Relaxed structures from a DFT study of the coincidence interface of Ru(0001) with N-terminated TiN(111)

They can include metastable forms and reference structures, such as a clean host or a free molecule. Learned potentials proposed many of the starting structures, and made any amorphous part.

A periodic cell (N52Ru97Ti39), relaxed in r2SCAN with the first 42 atoms held:
188
Lattice="10.8172 0 0 -5.4086 9.368 0 0 0 21.232" pbc="T T T"
Ru 1.287 4.35 0.835
Ru -1.457 8.971 0.835
Ru 3.917 9.037 0.835
Ru 2.669 1.918 0.9
Ru 5.381 1.933 0.942
Ru -0.076 2.082 0.9
Ru -1.445 4.423 0.942
Ru 2.571 6.641 0.923
Ru 5.22 6.634 0.942
Ru -0.116 6.714 0.923
Ru -4.254 8.991 0.9
Ru 1.291 9.004 0.923
Ru 8.085 2.048 0.954
Ru 3.967 4.235 0.954
Ru 6.658 4.33 0.955
Ru -2.897 6.708 0.954
Ti 9.142 0.447 19.294
Ti 7.047 2.635 19.329
Ti 2.053 4.12 19.294
Ti 4.995 4.84 19.329
Ti -2.886 5.515 19.329
Ti -0.006 6.266 19.287
Ti 2.904 6.96 19.287
Ti -2.039 8.423 19.294
Ti 0.849 9.133 19.287
Ti 1.249 1.207 19.419
Ti 4.146 1.973 19.374
Ti -0.863 3.334 19.374
Ti 5.872 7.684 19.374
N 6.658 4.33 20.195
N 5.812 1.442 20.259
N 8.687 2.13 20.257
N 3.737 3.673 20.257
N -1.236 5.042 20.259
N 4.58 6.506 20.259
N -3.269 7.188 20.257
N 2.963 0.699 20.414
N 0.832 2.946 20.414
N 1.652 5.78 20.407
N -0.401 7.94 20.407
N 2.496 8.638 20.407
N 5.36 9.345 20.414
Ru -0.107 0.443 2.961
Ru 2.595 0.426 2.958
Ru 5.294 0.42 2.968
Ru 8.017 0.439 2.961
Ru -1.437 2.783 2.991
Ru 1.261 2.777 2.959
Ru 3.95 2.76 2.988
Ru 6.665 2.782 2.995
Ru -2.813 5.119 2.994
Ru -0.083 5.113 2.969
Ru 2.603 5.111 2.961
Ru 5.306 5.112 2.997
Ru -4.174 7.47 2.987
Ru -1.461 7.462 2.953
Ru 1.25 7.457 2.964
Ru 3.949 7.478 2.971
Ru -0.09 2.005 5.091
Ru 2.605 2.002 5.094
Ru 5.313 2.003 5.084
Ru 8.01 2.013 5.096
Ru 1.26 4.348 5.089
Ru 3.961 4.345 5.095
Ru -1.451 4.361 5.097
Ru 6.657 4.353 5.101
Ru -2.81 6.683 5.089
Ru -0.111 6.682 5.077
Ru 2.611 6.682 5.083
Ru 5.296 6.682 5.096
Ru -4.16 9.029 5.095
Ru -1.461 9.018 5.079
Ru 1.25 9.032 5.079
Ru 3.951 9.036 5.087
Ru -0.092 0.454 7.22
Ru 2.614 0.464 7.222
Ru 5.28 0.472 7.212
Ru 8.004 0.452 7.223
Ru -1.425 2.803 7.198
Ru 1.252 2.802 7.234
Ru 3.953 2.806 7.231
Ru 6.627 2.821 7.219
Ru -2.801 5.132 7.24
Ru -0.093 5.131 7.247
Ru 1.257 7.442 7.204
Ru -4.147 7.468 7.212
Ru -1.45 7.471 7.23
Ru 2.608 5.142 7.251
Ru 5.314 5.15 7.251
Ru 3.96 7.478 7.252
Ru 8.008 2.136 9.235
Ru 1.134 8.962 9.22
Ru -0.091 2.018 9.334
Ru 2.611 2.039 9.341
Ru -4.108 9.031 9.282
Ru -1.455 9.041 9.327
Ru 3.978 9.055 9.328
Ru 5.298 2.041 9.367
Ru -1.442 4.371 9.382
Ru 1.265 4.37 9.37
Ru 3.98 4.395 9.375
Ru 6.659 4.382 9.417
Ru -2.788 6.673 9.367
Ru -0.071 6.696 9.375
Ru 2.589 6.74 9.392
Ru 5.326 6.724 9.381
Ru 7.725 0.583 11.037
Ru 0.172 0.427 11.326
Ru 2.67 0.52 11.384
Ru 5.28 0.516 11.444
Ru -1.499 2.727 11.377
Ru 1.199 2.795 11.414
Ru 3.895 2.92 11.426
Ru 2.576 5.207 11.427
Ru 4.011 7.449 11.426
Ru -4.006 7.505 11.419
Ru -1.376 7.513 11.412
Ru 6.574 2.793 11.527
Ru -2.714 5.098 11.543
Ru -0.106 5.122 11.456
Ru 5.321 5.269 11.525
Ru 1.278 7.553 11.701
Ru 9.074 0.372 12.811
N 6.658 4.326 13.079
N -1.235 5.072 13.242
N 1.647 5.759 13.235
N 4.536 6.471 13.246
N -0.398 7.892 13.242
N 5.87 1.394 13.275
N 3.738 3.561 13.339
N -3.363 7.236 13.34
N 2.341 8.468 13.313
N 0.094 0.055 13.414
N 2.924 0.68 13.381
N 8.807 2.225 13.369
N 0.861 2.884 13.402
Ti 5.423 3.081 14.233
Ti 6.225 5.979 14.24
Ti 4.578 0.201 14.305
Ti 2.529 2.361 14.272
Ti 8.369 3.838 14.275
Ti 0.425 4.592 14.31
Ti 3.297 5.227 14.305
Ti -1.684 6.743 14.273
Ti -3.747 8.88 14.33
Ti -0.311 1.759 14.446
Ti 1.238 7.404 14.433
Ti 4.181 8.027 14.445
Ti 7.399 0.955 14.481
N 4.168 1.924 15.613
N 7.057 2.655 15.602
N -0.832 3.384 15.648
N 2.077 4.081 15.626
N 5.002 4.791 15.572
N -2.918 5.512 15.569
N -0.018 6.22 15.62
N 2.912 6.919 15.646
N 5.836 7.651 15.636
N -2.073 8.401 15.621
N 0.803 9.113 15.643
N 9.16 0.454 15.71
N 1.271 1.213 15.694
Ti 2.911 0.725 16.846
Ti 5.801 1.423 16.829
Ti 8.738 2.146 16.839
Ti 3.75 3.606 16.801
Ti 6.657 4.311 16.765
Ti -1.238 5.044 16.815
Ti 1.672 5.773 16.829
Ti 4.578 6.473 16.827
Ti -3.32 7.201 16.808
Ti -0.406 7.907 16.819
Ti 2.489 8.639 16.84
Ti 0.847 2.899 16.862
Ti 5.399 9.36 16.873
N 4.574 0.24 18.027
N 7.489 0.955 18.023
N 5.401 3.12 17.982
N 8.322 3.842 17.988
N 0.418 4.573 18.03
N 3.326 5.275 18.01
N 6.245 6.002 17.981
N -1.667 6.73 18.008
N 1.246 7.444 18.039
N 4.163 8.158 18.041
N -0.4 1.683 18.068
N 2.496 2.395 18.058
N -3.744 8.898 18.06

A periodic cell (N52Ru97Ti39), relaxed in r2SCAN with the first 42 atoms held:
188
Lattice="10.8172 0 0 -5.4086 9.368 0 0 0 21.232" pbc="T T T"
Ru 1.287 4.35 0.835
Ru -1.457 8.971 0.835
Ru 3.917 9.037 0.835
Ru 2.669 1.918 0.9
Ru 5.381 1.933 0.942
Ru -0.076 2.082 0.9
Ru -1.445 4.423 0.942
Ru 2.571 6.641 0.923
Ru 5.22 6.634 0.942
Ru -0.116 6.714 0.923
Ru -4.254 8.991 0.9
Ru 1.291 9.004 0.923
Ru 8.085 2.048 0.954
Ru 3.967 4.235 0.954
Ru 6.658 4.33 0.955
Ru -2.897 6.708 0.954
Ti 9.142 0.447 19.294
Ti 7.047 2.635 19.329
Ti 2.053 4.12 19.294
Ti 4.995 4.84 19.329
Ti -2.886 5.515 19.329
Ti -0.006 6.266 19.287
Ti 2.904 6.96 19.287
Ti -2.039 8.423 19.294
Ti 0.849 9.133 19.287
Ti 1.249 1.207 19.419
Ti 4.146 1.973 19.374
Ti -0.863 3.334 19.374
Ti 5.872 7.684 19.374
N 6.658 4.33 20.195
N 5.812 1.442 20.259
N 8.687 2.13 20.257
N 3.737 3.673 20.257
N -1.236 5.042 20.259
N 4.58 6.506 20.259
N -3.269 7.188 20.257
N 2.963 0.699 20.414
N 0.832 2.946 20.414
N 1.652 5.78 20.407
N -0.401 7.94 20.407
N 2.496 8.638 20.407
N 5.36 9.345 20.414
Ru -0.102 0.433 2.958
Ru 2.601 0.413 2.959
Ru 5.297 0.409 2.969
Ru 8.02 0.428 2.953
Ru 3.956 2.746 2.991
Ru -1.434 2.774 2.987
Ru 1.264 2.765 2.961
Ru 6.667 2.77 2.994
Ru -2.807 5.11 2.997
Ru -0.079 5.103 2.971
Ru 2.607 5.099 2.961
Ru 5.313 5.099 2.995
Ru -4.166 7.46 2.988
Ru -1.457 7.451 2.96
Ru 1.252 7.45 2.964
Ru 3.953 7.467 2.968
Ru -0.091 1.982 5.095
Ru 2.608 1.969 5.091
Ru 5.33 1.97 5.097
Ru 8.019 1.986 5.089
Ru -1.443 4.334 5.096
Ru 1.269 4.322 5.088
Ru 3.973 4.318 5.096
Ru 6.677 4.32 5.101
Ru -2.8 6.66 5.096
Ru -0.101 6.66 5.082
Ru 2.616 6.663 5.079
Ru 5.313 6.659 5.084
Ru -4.151 9.005 5.094
Ru -1.446 8.997 5.089
Ru 1.26 9.017 5.077
Ru 3.959 9.018 5.079
Ru -0.079 0.398 7.222
Ru 2.626 0.409 7.234
Ru 5.316 0.41 7.247
Ru 8.022 0.414 7.23
Ru 1.265 2.747 7.22
Ru 3.966 2.726 7.198
Ru -1.45 2.752 7.212
Ru 6.672 2.754 7.239
Ru 2.625 5.104 7.223
Ru 5.364 5.112 7.219
Ru -4.129 7.436 7.232
Ru 1.234 7.452 7.204
Ru 4.004 7.454 7.212
Ru -2.779 5.085 7.252
Ru -0.086 5.094 7.252
Ru -1.433 7.432 7.251
Ru 4.081 4.258 9.235
Ru 2.611 6.801 9.22
Ru -0.116 1.936 9.282
Ru 2.619 1.963 9.334
Ru 1.27 4.289 9.329
Ru -4.122 8.982 9.342
Ru 3.975 9.002 9.327
Ru 5.333 1.958 9.382
Ru 7.999 1.973 9.367
Ru -1.423 4.288 9.381
Ru 6.7 4.304 9.418
Ru -2.766 6.618 9.375
Ru -0.04 6.65 9.391
Ru 5.352 6.653 9.368
Ru -1.431 8.982 9.37
Ru 1.252 8.976 9.375
Ru 2.88 5.283 11.037
Ru 1.109 2.531 11.327
Ru -0.058 0.322 11.385
Ru 8.019 0.331 11.412
Ru 2.647 0.458 11.415
Ru -1.49 2.612 11.419
Ru 3.936 2.829 11.377
Ru -0.137 5.065 11.426
Ru -4.001 7.429 11.426
Ru -1.36 7.428 11.427
Ru 4.042 7.433 11.444
Ru 5.315 0.425 11.457
Ru 6.598 2.696 11.543
Ru -2.679 5.021 11.525
Ru 5.367 5.174 11.532
Ru 1.32 7.379 11.702
Ru 2.021 4.217 12.808
N 6.654 4.332 13.077
N 5.837 1.426 13.243
N -1.245 5.097 13.245
N -0.419 7.955 13.236
N 2.451 8.659 13.241
N 8.776 2.188 13.34
N 1.583 6 13.314
N 4.507 6.48 13.275
N -3.367 7.243 13.34
N 10.771 0.021 13.381
N 2.894 0.705 13.403
N 0.827 2.786 13.415
N 3.759 3.523 13.369
Ti 8.302 3.881 14.239
Ti 6.192 6.026 14.234
Ti 4.592 0.23 14.31
Ti 7.508 0.98 14.272
Ti -0.426 1.698 14.329
Ti 5.376 3.094 14.275
Ti -1.703 6.793 14.305
Ti 4.12 8.196 14.305
Ti -3.801 8.89 14.271
Ti 2.507 2.283 14.446
Ti 0.28 4.627 14.444
Ti 1.211 7.487 14.434
Ti 3.361 5.376 14.482
N 9.139 0.487 15.62
N 4.174 1.922 15.647
N 7.06 2.664 15.569
N -0.873 3.382 15.636
N 5.007 4.822 15.602
N -2.933 5.534 15.573
N -0.045 6.28 15.646
N 2.909 7.009 15.643
N 5.819 7.689 15.613
N -2.086 8.422 15.626
N 0.815 9.167 15.62
N 1.242 1.186 15.693
N 2.05 4.101 15.71
Ti 0 0.009 16.846
Ti 5.815 1.443 16.815
Ti 8.724 2.168 16.808
Ti 3.726 3.62 16.839
Ti 6.642 4.34 16.764
Ti -1.264 5.06 16.827
Ti 1.656 5.786 16.84
Ti 4.568 6.525 16.829
Ti -3.334 7.21 16.801
Ti -0.417 7.927 16.829
Ti 2.47 8.659 16.819
Ti 2.915 0.71 16.862
Ti 0.826 2.906 16.873
N 4.579 0.245 18.03
N 7.49 0.972 18.008
N 5.402 3.133 17.987
N 8.312 3.852 17.981
N 0.402 4.577 18.041
N 3.319 5.297 18.023
N 6.238 6.023 17.982
N -1.676 6.743 18.01
N 1.243 7.46 18.04
N 4.157 8.18 18.027
N -0.412 1.686 18.06
N 2.485 2.397 18.068
N -3.755 8.902 18.058

A slab (N52Ru96Ti39), relaxed in r2SCAN with the first 42 atoms held:
187
Lattice="10.8172 0 0 -5.4086 9.368 0 0 0 32.7276" pbc="T T F"
Ti 9.144 0.447 12.733
Ti 2.055 4.119 12.733
Ti -0.004 6.265 12.726
Ti 2.906 6.959 12.726
Ti -2.037 8.423 12.733
Ti 0.85 9.132 12.726
Ti 4.148 1.972 12.813
Ti 7.049 2.635 12.769
Ti -0.861 3.333 12.813
Ti 4.997 4.84 12.769
Ti -2.885 5.514 12.769
Ti 5.874 7.683 12.813
Ti 1.251 1.207 12.858
N 6.66 4.33 13.634
N 5.814 1.442 13.698
N 8.689 2.129 13.696
N 3.739 3.672 13.696
N -1.234 5.041 13.698
N 4.582 6.506 13.698
N -3.267 7.187 13.696
N 1.654 5.78 13.846
N -0.399 7.939 13.846
N 2.498 8.637 13.846
N 2.965 0.698 13.854
N 0.834 2.946 13.854
N 5.362 9.345 13.854
Ru 1.289 4.349 15.506
Ru -1.455 8.971 15.506
Ru 3.919 9.037 15.506
Ru 2.671 1.917 15.571
Ru 5.382 1.933 15.613
Ru 8.087 2.047 15.625
Ru -0.074 2.081 15.571
Ru 3.969 4.234 15.625
Ru 6.66 4.33 15.626
Ru -1.444 4.422 15.613
Ru 2.573 6.64 15.594
Ru 5.222 6.634 15.613
Ru -2.895 6.707 15.625
Ru -0.114 6.713 15.594
Ru -4.252 8.99 15.571
Ru 1.293 9.004 15.594
N 0.006 0.008 6.824
N 2.911 0.729 6.824
N 5.825 1.447 6.813
N 8.743 2.166 6.815
N 0.835 2.884 6.824
N 3.744 3.607 6.815
N 6.66 4.33 6.807
N -1.244 5.048 6.813
N 1.667 5.767 6.811
N 4.581 6.494 6.813
N -3.325 7.215 6.815
N -0.416 7.934 6.811
N 2.502 8.655 6.811
Ti 4.576 0.246 7.568
Ti 7.489 0.969 7.561
Ti -0.415 1.687 7.579
Ti 2.5 2.409 7.579
Ti 5.411 3.13 7.56
Ti 8.323 3.848 7.56
Ti 0.421 4.567 7.568
Ti 3.334 5.291 7.561
Ti 6.245 6.011 7.56
Ti -1.662 6.729 7.561
Ti 1.251 7.452 7.553
Ti 4.165 8.176 7.568
Ti -3.741 8.892 7.579
N 9.162 0.487 9.11
N 1.251 1.207 9.132
N 4.157 1.929 9.111
N 7.078 2.651 9.1
N -0.827 3.363 9.111
N 2.081 4.084 9.11
N 4.997 4.806 9.1
N -2.913 5.531 9.1
N 0.001 6.249 9.095
N 2.918 6.971 9.095
N 5.831 7.697 9.111
N -2.081 8.418 9.11
N 0.834 9.136 9.095
Ti 5.809 1.435 10.223
Ti 8.737 2.157 10.223
Ti 3.739 3.617 10.223
Ti 6.66 4.33 10.195
Ti -1.226 5.041 10.223
Ti 1.672 5.784 10.213
Ti 4.578 6.513 10.223
Ti -3.315 7.215 10.223
Ti -0.405 7.922 10.213
Ti 2.485 8.651 10.213
Ti 0.007 0.006 10.252
Ti 2.913 0.73 10.252
Ti 0.833 2.884 10.252
N 4.577 0.24 11.45
N 7.492 0.962 11.434
N 5.407 3.124 11.417
N 8.33 3.847 11.417
N 0.425 4.571 11.45
N 3.327 5.292 11.434
N 6.242 6.017 11.417
N -1.658 6.734 11.434
N 1.251 7.452 11.447
N 4.159 8.178 11.45
N -0.404 1.688 11.483
N 2.495 2.399 11.483
N -3.747 8.901 11.483
Ru -0.105 0.438 17.643
Ru 2.595 0.418 17.643
Ru 8.018 0.43 17.643
Ru 1.262 2.765 17.643
Ru 2.603 5.103 17.643
Ru -1.46 7.455 17.643
Ru 1.251 7.452 17.64
Ru 5.296 0.413 17.653
Ru 3.953 2.749 17.671
Ru -1.436 2.775 17.671
Ru 6.665 2.774 17.679
Ru -2.813 5.112 17.679
Ru -0.084 5.107 17.653
Ru 5.31 5.103 17.679
Ru -4.173 7.464 17.671
Ru 3.949 7.469 17.653
Ru -0.096 1.992 19.797
Ru 2.604 1.981 19.797
Ru 5.314 1.984 19.79
Ru 8.016 1.994 19.791
Ru -1.454 4.337 19.79
Ru 1.257 4.327 19.778
Ru 3.959 4.323 19.791
Ru 6.66 4.33 19.802
Ru -2.814 6.672 19.791
Ru -0.104 6.672 19.773
Ru 2.604 6.669 19.773
Ru 5.301 6.668 19.79
Ru -4.164 9.016 19.797
Ru -1.459 9.01 19.778
Ru 1.253 9.016 19.773
Ru 3.955 9.02 19.778
Ru -0.103 0.425 21.949
Ru 2.605 0.425 21.949
Ru 5.308 0.423 21.946
Ru 8.012 0.423 21.941
Ru -1.451 2.769 21.944
Ru 1.251 2.77 21.949
Ru 3.954 2.766 21.944
Ru 6.66 2.766 21.948
Ru -2.804 5.112 21.948
Ru -0.099 5.113 21.946
Ru 2.6 5.112 21.941
Ru 5.305 5.11 21.948
Ru -4.159 7.454 21.944
Ru -1.451 7.454 21.941
Ru 1.251 7.452 21.936
Ru 3.952 7.453 21.946
Ru -0.101 1.987 24.078
Ru 2.602 1.987 24.078
Ru 5.307 1.987 24.076
Ru 8.013 1.987 24.075
Ru -1.452 4.33 24.076
Ru 1.251 4.329 24.073
Ru 3.954 4.329 24.075
Ru 6.66 4.33 24.077
Ru -2.806 6.673 24.075
Ru -0.101 6.672 24.074
Ru 2.602 6.671 24.074
Ru 5.307 6.672 24.076
Ru -4.158 9.014 24.078
Ru -1.453 9.014 24.073
Ru 1.252 9.013 24.074
Ru 3.955 9.014 24.073
Ru -0.101 0.427 26.126
Ru 2.602 0.427 26.126
Ru 5.31 0.424 26.123
Ru 8.012 0.425 26.123
Ru -1.452 2.769 26.122
Ru 1.251 2.768 26.126
Ru 3.955 2.767 26.122
Ru 6.66 2.767 26.121
Ru -2.805 5.112 26.121
Ru -0.101 5.114 26.123
Ru 2.602 5.111 26.123
Ru 5.306 5.11 26.121
Ru -4.159 7.453 26.122
Ru -1.452 7.453 26.123
Ru 1.251 7.452 26.121
Ru 3.952 7.451 26.123

A slab (N52Ru96Ti39), relaxed in r2SCAN with the first 42 atoms held:
187
Lattice="10.8172 0 0 -5.4086 9.368 0 0 0 32.2536" pbc="T T F"
Ti 9.142 0.447 14.371
Ti 7.047 2.635 14.407
Ti 2.053 4.119 14.371
Ti 4.995 4.84 14.407
Ti -2.886 5.515 14.407
Ti -0.006 6.266 14.364
Ti 2.904 6.959 14.364
Ti -2.039 8.423 14.371
Ti 0.849 9.132 14.364
Ti 1.249 1.207 14.496
Ti 4.146 1.973 14.451
Ti -0.863 3.334 14.451
Ti 5.872 7.683 14.451
N 5.812 1.442 15.336
N 8.687 2.13 15.334
N 3.737 3.672 15.334
N 6.658 4.33 15.272
N -1.236 5.041 15.336
N 4.58 6.506 15.336
N -3.269 7.188 15.334
N 2.963 0.699 15.492
N 0.832 2.946 15.492
N 1.652 5.78 15.484
N -0.401 7.94 15.484
N 2.496 8.638 15.484
N 5.36 9.345 15.492
Ru 1.287 4.349 17.144
Ru -1.457 8.971 17.144
Ru 3.917 9.037 17.144
Ru 2.669 1.917 17.209
Ru -0.076 2.081 17.209
Ru 2.571 6.64 17.232
Ru -0.115 6.713 17.232
Ru -4.254 8.991 17.209
Ru 1.291 9.004 17.232
Ru 5.381 1.933 17.251
Ru 8.086 2.048 17.263
Ru 3.967 4.234 17.263
Ru 6.658 4.33 17.265
Ru -1.445 4.422 17.251
Ru 5.22 6.634 17.251
Ru -2.897 6.707 17.263
Ru 0.154 0.177 6.548
Ru 2.689 0.774 6.548
Ru 9.182 2.54 6.501
Ru 0.905 2.671 6.548
Ru 3.845 3.039 6.501
Ru -3.871 7.411 6.501
Ru 7.892 0.49 6.587
Ru 2.715 5.18 6.587
Ru -1.452 7.319 6.587
Ru 5.232 0.327 6.833
Ru 0.02 5.097 6.833
Ru 3.904 7.566 6.833
Ru 6.261 2.792 6.91
Ru -2.629 4.755 6.91
Ru 5.524 5.442 6.91
Ru 1.249 7.452 6.948
N 1.591 5.73 8.089
N -0.414 8.018 8.089
N 2.57 8.61 8.089
N 6.658 4.33 8.197
N 5.812 1.453 8.338
N -1.245 5.036 8.338
N 4.589 6.501 8.338
N -0.015 0.026 8.438
N 2.904 0.703 8.438
N 8.829 2.244 8.39
N 0.858 2.892 8.438
N 3.766 3.492 8.39
N -3.439 7.253 8.39
Ti 7.562 0.984 9.25
Ti 3.308 5.219 9.25
Ti -1.714 6.786 9.25
Ti -0.393 1.706 9.392
Ti 2.502 2.38 9.392
Ti -3.77 8.903 9.392
Ti 4.544 0.273 9.463
Ti 5.383 3.117 9.47
Ti 8.345 3.833 9.47
Ti 0.411 4.528 9.463
Ti 6.244 6.04 9.47
Ti 1.249 7.452 9.503
Ti 4.201 8.189 9.463
N -0.01 6.275 10.63
N 2.898 6.951 10.63
N 0.859 9.132 10.63
N 9.152 0.468 10.667
N 1.249 1.207 10.737
N 4.166 1.92 10.699
N 7.09 2.637 10.652
N -0.827 3.377 10.699
N 2.066 4.101 10.667
N 4.975 4.802 10.652
N -2.91 5.551 10.652
N 5.817 7.692 10.699
N -2.062 8.421 10.667
Ti 2.916 0.741 11.929
Ti 5.851 1.404 11.865
Ti 8.745 2.151 11.875
Ti 0.82 2.884 11.929
Ti 3.728 3.612 11.875
Ti 6.658 4.33 11.89
Ti -1.223 5.094 11.865
Ti 1.676 5.788 11.858
Ti 4.527 6.491 11.865
Ti -3.316 7.226 11.875
Ti -0.406 7.915 11.858
Ti 2.477 8.654 11.858
Ti -5.397 9.365 11.929
N 4.584 0.241 13.092
N 7.5 0.956 13.08
N -0.403 1.687 13.134
N 2.49 2.398 13.134
N 5.408 3.127 13.054
N 8.324 3.849 13.054
N 0.418 4.578 13.092
N 3.315 5.287 13.08
N 6.241 6.013 13.054
N -1.659 6.747 13.08
N 1.249 7.452 13.088
N 4.154 8.17 13.092
N -3.749 8.905 13.134
Ru -0.105 0.436 19.284
Ru 2.594 0.42 19.284
Ru 5.297 0.414 19.297
Ru 8.016 0.43 19.285
Ru -1.438 2.775 19.312
Ru 1.258 2.765 19.284
Ru 3.95 2.75 19.312
Ru 6.665 2.774 19.322
Ru -2.816 5.114 19.322
Ru -0.088 5.109 19.297
Ru 2.602 5.103 19.285
Ru 5.306 5.101 19.322
Ru -4.174 7.465 19.312
Ru -1.461 7.456 19.285
Ru 1.249 7.452 19.281
Ru 3.947 7.466 19.297
Ru 5.313 1.983 21.448
Ru -1.455 4.339 21.448
Ru 1.258 4.327 21.434
Ru -0.107 6.672 21.431
Ru 2.603 6.669 21.431
Ru 5.297 6.667 21.448
Ru -1.462 9.008 21.434
Ru 1.251 9.017 21.431
Ru 3.951 9.023 21.434
Ru -0.098 1.994 21.455
Ru 2.604 1.98 21.455
Ru 8.016 1.996 21.45
Ru 3.958 4.32 21.45
Ru 6.658 4.33 21.46
Ru -2.818 6.673 21.45
Ru -4.168 9.015 21.455
Ru -0.104 0.427 23.596
Ru 2.602 0.425 23.596
Ru 5.306 0.423 23.592
Ru 8.011 0.425 23.588
Ru -1.452 2.77 23.591
Ru 1.25 2.769 23.596
Ru 3.953 2.765 23.591
Ru 6.659 2.767 23.598
Ru -2.806 5.112 23.598
Ru -0.1 5.112 23.592
Ru 2.6 5.11 23.588
Ru 5.304 5.11 23.598
Ru -4.163 7.455 23.591
Ru -1.455 7.454 23.588
Ru 1.249 7.452 23.581
Ru 3.95 7.454 23.592
Ru -0.1 1.988 25.644
Ru 2.6 1.985 25.644
Ru 5.308 1.981 25.641
Ru 8.011 1.987 25.641
Ru -1.451 4.335 25.641
Ru 1.25 4.331 25.637
Ru 3.952 4.33 25.641
Ru 6.658 4.33 25.644
Ru -2.807 6.673 25.641
Ru -0.105 6.672 25.636
Ru 2.602 6.67 25.636
Ru 5.299 6.673 25.641
Ru -4.161 9.016 25.644
Ru -1.455 9.012 25.637
Ru 1.25 9.016 25.636
Ru 3.952 9.014 25.637
